Relaxed crystal structures

CuZn7Ta16O48 (C2/m), relaxed in r2SCANh:
{"group": "C2/m", "cell": {"a": 13.374, "b": 13.362, "c": 9.177, "beta": 89.68}, "sites": [["Cu", "2a", 0, 0, 0], ["Zn", "2b", 0, 0.5, 0], ["Zn", "4e", 0.25, 0.25, 0], ["Zn", "4h", 0, 0.2502, 0.5], ["Zn", "4i", 0.2497, 0, 0.5002], ["Ta", "4i", 1.0038, 0, 0.3317], ["Ta", "4i", 0.5042, 0, 0.332], ["Ta", "8j", 0.2495, 0.2493, 0.3319], ["Ta", "8j", -0.0008, 0.2496, 0.1679], ["Ta", "4i", 0.2544, 0, 0.168], ["Ta", "4i", 0.2456, 0, 0.8325], ["O", "4g", 0, 0.1548, 0], ["O", "4g", 0, 0.3439, 0], ["O", "8j", 0.25, 0.0944, 0.0009], ["O", "8j", 0.1557, 0.2501, 0.4993], ["O", "4i", 0.0943, 0, 0.4998], ["O", "4i", 0.4056, 0, 0.5], ["O", "8j", -0.0014, 0.1478, 0.323], ["O", "8j", 0.0001, 0.3521, 0.3226], ["O", "8j", 0.2532, 0.1024, 0.324], ["O", "8j", 0.2464, 0.1018, 0.6786], ["O", "8j", 0.148, 0.2497, 0.1784], ["O", "8j", 0.1477, 0.2502, 0.8241], ["O", "4i", 0.1074, 0, 0.186], ["O", "4i", 0.0966, 0, 0.8331], ["O", "4i", 0.4008, 0, 0.1759], ["O", "4i", 0.3948, 0, 0.822]]}

Zn7PtTa16O48 (C2/m), relaxed in r2SCANh:
{"group": "C2/m", "cell": {"a": 13.464, "b": 13.361, "c": 9.197, "beta": 89.23}, "sites": [["Pt", "2a", 0, 0, 0], ["Zn", "2b", 0, 0.5, 0], ["Zn", "4e", 0.25, 0.25, 0], ["Zn", "4h", 0, 0.2479, 0.5], ["Zn", "4i", 0.2469, 0, 0.4989], ["Ta", "4i", 0.0038, 0, 0.3308], ["Ta", "4i", 0.5033, 0, 0.3337], ["Ta", "8j", 0.2487, 0.2475, 0.3321], ["Ta", "8j", 0.9983, 0.2502, 0.17], ["Ta", "4i", 0.2592, 0, 0.1671], ["Ta", "4i", 0.2488, 0, 0.8303], ["O", "4g", 0, 0.1524, 0], ["O", "4g", 0, 0.3414, 0], ["O", "8j", 0.2515, 0.0942, 0.0018], ["O", "8j", 0.1559, 0.2463, 0.4983], ["O", "4i", 0.0927, 0, 0.5032], ["O", "4i", 0.4063, 0, 0.5006], ["O", "8j", 0.9986, 0.1476, 0.3216], ["O", "8j", 0.0003, 0.3515, 0.3237], ["O", "8j", 0.2636, 0.1037, 0.3264], ["O", "8j", 0.2473, 0.1017, 0.6791], ["O", "8j", 0.1485, 0.2482, 0.1798], ["O", "8j", 0.1465, 0.2486, 0.8249], ["O", "4i", 0.1227, 0, 0.2173], ["O", "4i", 0.0986, 0, 0.8299], ["O", "4i", 0.4055, 0, 0.1742], ["O", "4i", 0.3953, 0, 0.8218]]}

Zn7PdTa16O48 (C2/m), relaxed in r2SCANh:
{"group": "C2/m", "cell": {"a": 13.432, "b": 13.358, "c": 9.203, "beta": 89.38}, "sites": [["Pd", "2a", 0, 0, 0], ["Zn", "2b", 0, 0.5, 0], ["Zn", "4e", 0.25, 0.25, 0], ["Zn", "4h", 0, 0.2487, 0.5], ["Zn", "4i", 0.2483, 0, 0.4994], ["Ta", "4i", 0.0038, 0, 0.3321], ["Ta", "4i", 0.5035, 0, 0.3332], ["Ta", "8j", 0.2487, 0.248, 0.3321], ["Ta", "8j", 0.9984, 0.25, 0.1694], ["Ta", "4i", 0.2576, 0, 0.1672], ["Ta", "4i", 0.2479, 0, 0.8308], ["O", "4g", 0, 0.1537, 0], ["O", "4g", 0, 0.3423, 0], ["O", "8j", 0.2508, 0.0942, 0.0014], ["O", "8j", 0.1558, 0.2475, 0.4987], ["O", "4i", 0.0936, 0, 0.5019], ["O", "4i", 0.4061, 0, 0.5004], ["O", "8j", 0.9986, 0.1478, 0.3222], ["O", "8j", 0.0002, 0.3517, 0.3232], ["O", "8j", 0.2605, 0.1032, 0.3256], ["O", "8j", 0.2474, 0.1018, 0.679], ["O", "8j", 0.1483, 0.2486, 0.1794], ["O", "8j", 0.147, 0.2491, 0.8245], ["O", "4i", 0.1179, 0, 0.2082], ["O", "4i", 0.0983, 0, 0.8285], ["O", "4i", 0.4041, 0, 0.1748], ["O", "4i", 0.3952, 0, 0.8217]]}

Zn7PdTa16O48 (Cmmm), relaxed in r2SCANh:
{"group": "Cmmm", "cell": {"a": 13.402, "b": 13.418, "c": 9.188}, "sites": [["Zn", "2a", 0, 0, 0], ["Zn", "4e", 0.25, 0.25, 0], ["Zn", "4h", 0.2518, 0, 0.5], ["Zn", "4j", 0, 0.2511, 0.5], ["Pd", "2b", 0.5, 0, 0], ["Ta", "4k", 0, 0, 0.3333], ["Ta", "4l", 0, 0.5, 0.3322], ["Ta", "8m", 0.25, 0.25, 0.332], ["Ta", "8n", 0, 0.2477, 0.1685], ["Ta", "8o", 0.2482, 0, 0.1689], ["O", "4g", 0.154, 0, 0], ["O", "4g", 0.3399, 0, 0], ["O", "4j", 0, 0.0943, 0.5], ["O", "4j", 0, 0.406, 0.5], ["O", "8n", 0, 0.1012, 0.1775], ["O", "8n", 0, 0.3945, 0.1844], ["O", "8o", 0.1475, 0, 0.3244], ["O", "8o", 0.352, 0, 0.3214], ["O", "8p", 0.094, 0.2496, 0], ["O", "8q", 0.2486, 0.3441, 0.5], ["O", "16r", 0.1023, 0.2483, 0.323], ["O", "16r", 0.2497, 0.1477, 0.1776]]}

Zn7AuTa16O48 (C2/m), relaxed in r2SCANh:
{"group": "C2/m", "cell": {"a": 13.448, "b": 13.389, "c": 9.218, "beta": 89.59}, "sites": [["Au", "2a", 0, 0, 0], ["Zn", "2b", 0, 0.5, 0], ["Zn", "4e", 0.25, 0.25, 0], ["Zn", "4h", 0, 0.2474, 0.5], ["Zn", "4i", 0.2486, 0, 0.4993], ["Ta", "4i", 0.0025, 0, 0.3333], ["Ta", "4i", 0.5016, 0, 0.3339], ["Ta", "8j", 0.2487, 0.2483, 0.3322], ["Ta", "8j", 0.9986, 0.2519, 0.1698], ["Ta", "4i", 0.2564, 0, 0.1673], ["Ta", "4i", 0.251, 0, 0.8298], ["O", "4g", 0, 0.1584, 0], ["O", "4g", 0, 0.3445, 0], ["O", "8j", 0.2507, 0.0939, 0.0009], ["O", "8j", 0.156, 0.2467, 0.4991], ["O", "4i", 0.0937, 0, 0.5017], ["O", "4i", 0.4061, 0, 0.5004], ["O", "8j", 0.9993, 0.1479, 0.3209], ["O", "8j", 0.0002, 0.3521, 0.3245], ["O", "8j", 0.2593, 0.1032, 0.325], ["O", "8j", 0.2504, 0.1022, 0.6781], ["O", "8j", 0.148, 0.2491, 0.179], ["O", "8j", 0.1471, 0.2493, 0.8235], ["O", "4i", 0.1166, 0, 0.2075], ["O", "4i", 0.1032, 0, 0.8177], ["O", "4i", 0.4027, 0, 0.1762], ["O", "4i", 0.3973, 0, 0.8217]]}

Zn7CrTa16O48 (Cmmm), relaxed in r2SCANh:
{"group": "Cmmm", "cell": {"a": 13.365, "b": 13.396, "c": 9.173}, "sites": [["Zn", "2a", 0, 0, 0], ["Zn", "4e", 0.25, 0.25, 0], ["Zn", "4h", 0.2506, 0, 0.5], ["Zn", "4j", 0, 0.2509, 0.5], ["Cr", "2b", 0.5, 0, 0], ["Ta", "4k", 0, 0, 0.3327], ["Ta", "4l", 0, 0.5, 0.3318], ["Ta", "8m", 0.25, 0.25, 0.3319], ["Ta", "8n", 0, 0.2485, 0.1673], ["Ta", "8o", 0.2497, 0, 0.168], ["O", "4h", 0.0948, 0, 0.5], ["O", "4h", 0.4057, 0, 0.5], ["O", "4i", 0, 0.1522, 0], ["O", "4i", 0, 0.3404, 0], ["O", "8n", 0, 0.1471, 0.3238], ["O", "8n", 0, 0.352, 0.3222], ["O", "8o", 0.103, 0, 0.1781], ["O", "8o", 0.4, 0, 0.1725], ["O", "8p", 0.2494, 0.4058, 0], ["O", "8q", 0.1557, 0.2491, 0.5], ["O", "16r", 0.148, 0.2489, 0.1771], ["O", "16r", 0.248, 0.398, 0.3225]]}

Zn7PtTa16O48 (C2/m), no spin, relaxed in r2SCANh:
{"group": "C2/m", "cell": {"a": 13.459, "b": 13.364, "c": 11.325, "beta": 125.71}, "sites": [["Pt", "2a", 0, 0, 0], ["Zn", "2b", 0, 0.5, 0], ["Zn", "4e", 0.25, 0.25, 0], ["Zn", "4f", 0.25, 0.25, 0.5], ["Zn", "2c", 0, 0, 0.5], ["Zn", "2d", 0, 0.5, 0.5], ["Ta", "4i", 0.1676, 0, 0.3287], ["Ta", "4i", 0.6719, 0, 0.3361], ["Ta", "8j", 0.4149, 0.2486, 0.332], ["Ta", "8j", 0.0835, 0.25, 0.17], ["Ta", "4i", 0.3444, 0, 0.169], ["Ta", "4i", 0.1666, 0, 0.8325], ["O", "4g", 0, 0.1522, 0], ["O", "4g", 0, 0.3408, 0], ["O", "8j", 0.2524, 0.0942, 0.0035], ["O", "8j", 0.4051, 0.2523, 0.4983], ["O", "4i", 0.344, 0, 0.504], ["O", "4i", 0.1552, 0, 0.5009], ["O", "8j", 0.1598, 0.1476, 0.3232], ["O", "8j", 0.1621, 0.3516, 0.3223], ["O", "8j", 0.4258, 0.1042, 0.3271], ["O", "8j", 0.0868, 0.1012, 0.6803], ["O", "8j", 0.2383, 0.2479, 0.1796], ["O", "8j", 0.0588, 0.2482, 0.8247], ["O", "4i", 0.2311, 0, 0.2188], ["O", "4i", 0.0133, 0, 0.8298], ["O", "4i", 0.4926, 0, 0.1746], ["O", "4i", 0.3075, 0, 0.8249]]}

AgZn7Ta16O48 (C2/m), relaxed in r2SCANh:
{"group": "C2/m", "cell": {"a": 13.424, "b": 13.391, "c": 9.212, "beta": 89.7}, "sites": [["Ag", "2a", 0, 0, 0], ["Zn", "2b", 0, 0.5, 0], ["Zn", "4e", 0.25, 0.25, 0], ["Zn", "4h", 0, 0.2479, 0.5], ["Zn", "4i", 0.2491, 0, 0.4996], ["Ta", "4i", 0.0023, 0, 0.3334], ["Ta", "4i", 0.5013, 0, 0.3335], ["Ta", "8j", 0.2494, 0.2488, 0.3322], ["Ta", "8j", 0.9992, 0.2517, 0.1694], ["Ta", "4i", 0.2548, 0, 0.1677], ["Ta", "4i", 0.2506, 0, 0.8305], ["O", "4g", 0, 0.1592, 0], ["O", "4g", 0, 0.3451, 0], ["O", "8j", 0.2503, 0.0939, 0.0007], ["O", "8j", 0.1559, 0.2477, 0.4994], ["O", "4i", 0.0941, 0, 0.5009], ["O", "4i", 0.4059, 0, 0.5002], ["O", "8j", 0.9994, 0.1481, 0.3214], ["O", "8j", 0.0001, 0.3523, 0.3242], ["O", "8j", 0.2565, 0.1028, 0.3243], ["O", "8j", 0.2501, 0.1022, 0.678], ["O", "8j", 0.148, 0.2496, 0.1787], ["O", "8j", 0.1474, 0.2498, 0.8232], ["O", "4i", 0.1123, 0, 0.1992], ["O", "4i", 0.1027, 0, 0.8185], ["O", "4i", 0.4014, 0, 0.1766], ["O", "4i", 0.3973, 0, 0.8218]]}

AgZn7Ta16O48 (Cm), relaxed in r2SCANh:
{"group": "Cm", "cell": {"a": 13.397, "b": 13.396, "c": 9.247, "beta": 89.61}, "sites": [["Ag", "2a", 0.002, 0, 0.3348], ["Ta", "2a", -0.0011, 0, 0.0036], ["Ta", "2a", 0.0037, 0, 0.6536], ["Zn", "2a", 0.4992, 0, 0], ["Zn", "4b", 0.2492, 0.2499, -0.0011], ["Zn", "4b", -0.0003, 0.2419, 0.5039], ["Zn", "2a", 0.2544, 0, 0.5001], ["Zn", "2a", 0.7533, 0, 0.4986], ["Ta", "2a", 0.5, 0, 0.3344], ["Ta", "2a", 0.501, 0, 0.668], ["Ta", "4b", 0.2501, 0.2497, 0.3305], ["Ta", "4b", 0.2495, 0.2509, 0.668], ["Ta", "4b", 0.0004, 0.25, 0.1769], ["Ta", "4b", -0.0014, 0.2543, 0.8308], ["Ta", "2a", 0.2534, 0, 0.1667], ["Ta", "2a", 0.7444, 0, 0.1657], ["Ta", "2a", 0.2523, 0, 0.8323], ["Ta", "2a", 0.7493, 0, 0.8326], ["O", "4b", 0.0005, 0.1518, 0.0012], ["O", "4b", -0.0005, 0.3424, -0.0017], ["O", "4b", 0.2537, 0.0945, -0.0001], ["O", "4b", 0.7426, 0.0948, -0.0041], ["O", "4b", 0.1562, 0.2514, 0.5011], ["O", "4b", 0.8434, 0.2513, 0.4983], ["O", "2a", 0.1129, 0, 0.5378], ["O", "2a", 0.9008, 0, 0.5173], ["O", "2a", 0.4052, 0, 0.5006], ["O", "2a", 0.5945, 0, 0.499], ["O", "4b", 0, 0.1559, 0.3248], ["O", "4b", 0, 0.1475, 0.6842], ["O", "4b", -0.0003, 0.3544, 0.3217], ["O", "4b", -0.0011, 0.352, 0.6754], ["O", "4b", 0.2459, 0.1018, 0.3194], ["O", "4b", 0.2534, 0.1038, 0.6854], ["O", "4b", 0.7517, 0.1011, 0.3183], ["O", "4b", 0.7517, 0.1017, 0.6791], ["O", "4b", 0.1487, 0.252, 0.1763], ["O", "4b", 0.1469, 0.2506, 0.8207], ["O", "4b", 0.8515, 0.2513, 0.1766], ["O", "4b", 0.8518, 0.2483, 0.8234], ["O", "2a", 0.1025, 0, 0.1468], ["O", "2a", 0.8895, 0, 0.1327], ["O", "2a", 0.0991, 0, 0.8407], ["O", "2a", 0.9018, 0, 0.838], ["O", "2a", 0.3981, 0, 0.178], ["O", "2a", 0.5986, 0, 0.1736], ["O", "2a", 0.3997, 0, 0.8238], ["O", "2a", 0.6014, 0, 0.8188]]}
